Relaxed surfaces of MgTiTa2N4 (Pmma)

Miller indices refer to the conventional cell with roughly a = 10.4 Å, b = 3.0 Å, c = 5.2 Å. A slab's termination, or an adsorbate's site, needn't be the most stable one. Unless it was free, the lattice is the bulk crystal's, which may come from another functional.

A (001) slab (4 Mg, 16 N, 8 Ta and 4 Ti atoms), relaxed in r2SCAN with the first 16 atoms held:
32
Lattice="2.9911 0 0 0 10.3395 0 0 0 26.1413" pbc="T T F"
N 0 1.225 10.92
N 0 3.945 10.92
Ta 0 7.755 10.915
Ti 1.496 0 11.772
Ti 1.496 5.17 11.772
Ta 0 2.585 12.629
N 0 6.394 12.624
N 0 9.115 12.624
N 1.496 1.244 13.466
N 1.496 3.926 13.466
Ta 1.496 7.755 13.512
Mg 0 0 14.361
Mg 0 5.17 14.361
Ta 1.496 2.585 15.21
N 1.496 6.414 15.257
N 1.496 9.095 15.257
Ta 0 2.585 7.657
N 1.496 1.26 8.24
N 1.496 3.91 8.24
Mg 0 5.213 9.16
Mg 0 10.296 9.16
Ta 1.496 2.585 10.095
N 1.496 6.398 10.142
N 1.496 9.111 10.142
N 0 1.214 16.109
N 0 3.956 16.109
Ta 0 7.755 16.08
Ti 1.496 5.225 16.831
Ti 1.496 10.284 16.831
N 0 6.372 17.832
N 0 9.137 17.832
Ta 1.496 7.755 18.501

A (011) slab (8 Mg, 32 N, 16 Ta and 8 Ti atoms), relaxed in r2SCAN:
64
Lattice="5.9805 0 0 0 10.3395 0 0 0 26.1176" pbc="T T F"
Ta 1.496 2.585 7.65
Ta 4.486 2.585 7.68
N 0.023 1.241 8.303
N 2.98 1.245 8.311
N 0.023 3.928 8.303
N 2.98 3.925 8.311
Mg 4.476 5.201 9.149
Mg 4.476 10.308 9.149
Ti 1.518 0.053 9.338
Ti 1.518 5.116 9.338
N 0.018 6.375 10.022
N 2.937 6.393 9.977
N 0.018 9.135 10.022
N 2.937 9.116 9.977
Ta 3.021 2.585 10.111
Ta 5.971 2.585 10.105
Ta 1.495 7.755 10.8
Ta 4.48 7.755 10.793
N 1.492 1.242 10.935
N 1.492 3.928 10.935
N 4.511 1.25 10.961
N 4.511 3.919 10.961
Mg 2.993 5.171 11.782
Ti 5.942 5.188 11.778
Mg 2.993 10.338 11.782
Ti 5.942 10.321 11.778
N 1.465 6.427 12.566
N 4.481 6.418 12.577
N 1.465 9.082 12.566
N 4.481 9.091 12.577
Ta 1.51 2.585 12.708
Ta 4.493 2.585 12.696
Ta 2.971 7.755 13.409
Ta 5.968 7.755 13.421
N 0 1.248 13.541
N 0 3.922 13.541
N 3.016 1.257 13.552
N 3.016 3.913 13.552
Mg 1.488 0.001 14.335
Ti 4.52 0.019 14.339
Mg 1.488 5.168 14.335
Ti 4.52 5.151 14.339
N 2.989 6.412 15.182
N 5.951 6.42 15.157
N 2.989 9.098 15.182
N 5.951 9.089 15.157
Ta 0.001 2.585 15.324
Ta 2.986 2.585 15.318
Ta 1.46 7.755 16.007
Ta 4.491 7.755 16.013
N 1.544 1.224 16.141
N 4.463 1.205 16.095
N 1.544 3.946 16.141
N 4.463 3.965 16.095
Ti 2.963 5.223 16.779
Ti 2.963 10.286 16.779
Mg 0.005 0.031 16.969
Mg 0.005 5.139 16.969
N 1.501 6.414 17.806
N 4.458 6.411 17.815
N 1.501 9.095 17.806
N 4.458 9.098 17.815
Ta 5.975 7.755 18.437
Ta 2.985 7.755 18.468

A (101) slab (6 Mg, 24 N, 12 Ta and 6 Ti atoms), relaxed in r2SCAN with the first 16 atoms held:
48
Lattice="2.9911 0 0 0 11.5639 0 0 0 28.1849" pbc="T T F"
N 0 6.511 12.08
N 1.496 3.927 12.433
Ta 0 8.493 12.999
N 1.496 10.067 13.147
Mg 0 0.016 13.391
Ti 1.496 5.798 13.391
N 1.496 1.53 13.634
Ta 0 3.103 13.782
N 1.496 7.669 14.348
N 0 5.085 14.701
Ta 1.496 9.649 15.307
N 0 11.263 15.492
Ti 1.496 1.176 15.706
Mg 0 6.958 15.706
N 0 2.652 15.919
Ta 1.496 4.266 16.104
N 0 4.427 7.615
N 1.496 1.653 7.955
N 1.496 7.645 8.415
Ti 1.496 3.503 8.477
Ta 0 6.195 8.503
Mg 0 9.253 8.643
Ta 0 0.832 9.029
N 1.496 10.745 9.003
N 1.496 5.392 9.758
N 0 2.713 10.053
Ta 1.496 7.365 10.715
N 0 8.958 10.854
Mg 0 4.589 11.048
Ti 1.496 10.48 10.969
N 0 0.344 11.255
Ta 1.496 1.933 11.453
N 0 8.844 16.726
N 1.496 6.245 17.072
Ta 0 10.802 17.646
N 1.496 0.829 17.81
Mg 0 2.331 17.993
Ti 1.496 8.191 18.074
N 1.496 3.838 18.272
Ta 0 5.43 18.395
N 1.496 10.013 19.041
N 0 7.414 19.351
Ta 1.496 0.489 19.856
N 0 2.049 20.178
Ti 1.496 3.518 20.207
Mg 0 9.443 20.526
N 0 4.983 20.616
Ta 1.496 6.518 20.608

A (100) slab (4 Mg, 16 N, 8 Ta and 4 Ti atoms), relaxed in r2SCAN:
32
Lattice="5.9823 0 0 2.9911 5.1788 0 0 0 25.2395" pbc="T T F"
Mg 3.063 5.131 7.549
Ti 1.55 2.544 7.884
N 6.025 1.698 8.678
N 7.514 4.281 8.667
N 2.968 1.725 8.761
N 4.459 4.328 8.81
Ta 4.47 0.862 9.987
Ta 5.921 3.481 9.975
Ta 1.506 0.804 10.069
Ta 3.041 3.46 10.055
N 3.006 1.741 11.402
N 5.968 1.757 11.377
N 4.501 4.268 11.409
N 7.465 4.288 11.353
Ti 7.468 2.6 12.506
Mg 5.971 0.006 12.612
Mg 5.993 5.173 12.627
Ti 4.497 2.579 12.733
N 1.482 0.91 13.83
N 2.976 3.438 13.837
N 4.499 0.89 13.887
N 5.996 3.422 13.863
Ta 2.942 1.719 15.185
Ta 4.476 4.375 15.17
Ta 6.044 1.697 15.264
Ta 7.494 4.317 15.252
N 1.523 0.851 16.43
N 3.014 3.453 16.478
N 4.451 0.898 16.572
N 5.939 3.481 16.562
Ti 4.433 2.635 17.355
Mg 2.919 0.048 17.691

A (102) slab (10 Mg, 40 N, 20 Ta and 10 Ti atoms), relaxed in r2SCAN with the first 38 atoms held:
80
Lattice="2.9911 0 0 0 21.3175 0 0 0 29.5722" pbc="T T F"
Ta 1.496 9.832 12.083
Ta 0 20.489 12.075
Ti 1.496 1.887 12.278
Mg 0 12.546 12.278
Ta 0 4.603 12.481
Ta 1.496 15.26 12.474
N 1.496 6.107 12.967
N 0 16.795 13.005
N 0 0.906 13.402
N 1.496 11.557 13.449
Mg 0 7.531 13.534
Ti 1.496 18.19 13.534
N 1.496 3.505 13.619
N 0 14.156 13.666
N 1.496 8.955 14.101
N 0 19.585 14.063
Ta 0 10.459 14.587
Ta 1.496 21.12 14.594
Mg 0 2.516 14.79
Ti 1.496 13.175 14.79
Ta 1.496 5.23 14.985
Ta 0 15.891 14.993
N 0 6.765 15.517
N 1.496 17.394 15.479
N 0 12.194 15.914
N 1.496 1.527 15.961
Ti 1.496 8.16 16.046
Mg 0 18.819 16.046
N 1.496 14.793 16.131
N 0 4.126 16.178
N 0 9.555 16.575
N 1.496 20.243 16.612
Ta 0 0.43 17.099
Ta 1.496 11.09 17.106
Ti 1.496 3.145 17.302
Mg 0 13.804 17.302
Ta 0 5.861 17.505
Ta 1.496 16.518 17.497
Ta 1.496 14.031 7.638
N 0 15.54 7.94
N 0 12.868 8.624
Ti 1.496 16.918 8.62
N 0 18.326 8.98
Mg 0 1.147 9.612
Ta 1.496 19.77 9.643
Ti 1.496 12.001 9.873
Ta 0 14.642 9.984
Ta 1.496 4.041 10.097
N 0 5.535 10.43
N 1.496 16.153 10.448
N 1.496 0.263 10.911
N 0 10.945 10.876
Mg 0 17.566 11.049
N 0 2.878 11.138
N 1.496 13.537 11.108
Ti 1.496 6.862 11.157
N 0 8.285 11.544
N 1.496 18.978 11.562
N 1.496 7.377 17.927
N 0 18.031 18.034
N 0 2.158 18.425
N 1.496 12.778 18.433
N 1.496 4.736 18.586
Mg 0 8.788 18.62
Ti 1.496 19.35 18.624
N 0 15.442 18.698
N 0 20.833 19.08
N 1.496 10.279 19.244
Ta 0 11.733 19.499
Ta 1.496 1.04 19.552
Mg 0 3.823 19.825
Ti 1.496 14.363 20.067
Ta 0 17.067 20.094
N 1.496 18.664 20.488
N 0 13.263 20.73
N 1.496 2.791 21.037
N 1.496 16.033 20.981
Mg 0 20.016 21.141
N 1.496 0.225 21.7
Ta 0 1.638 21.912
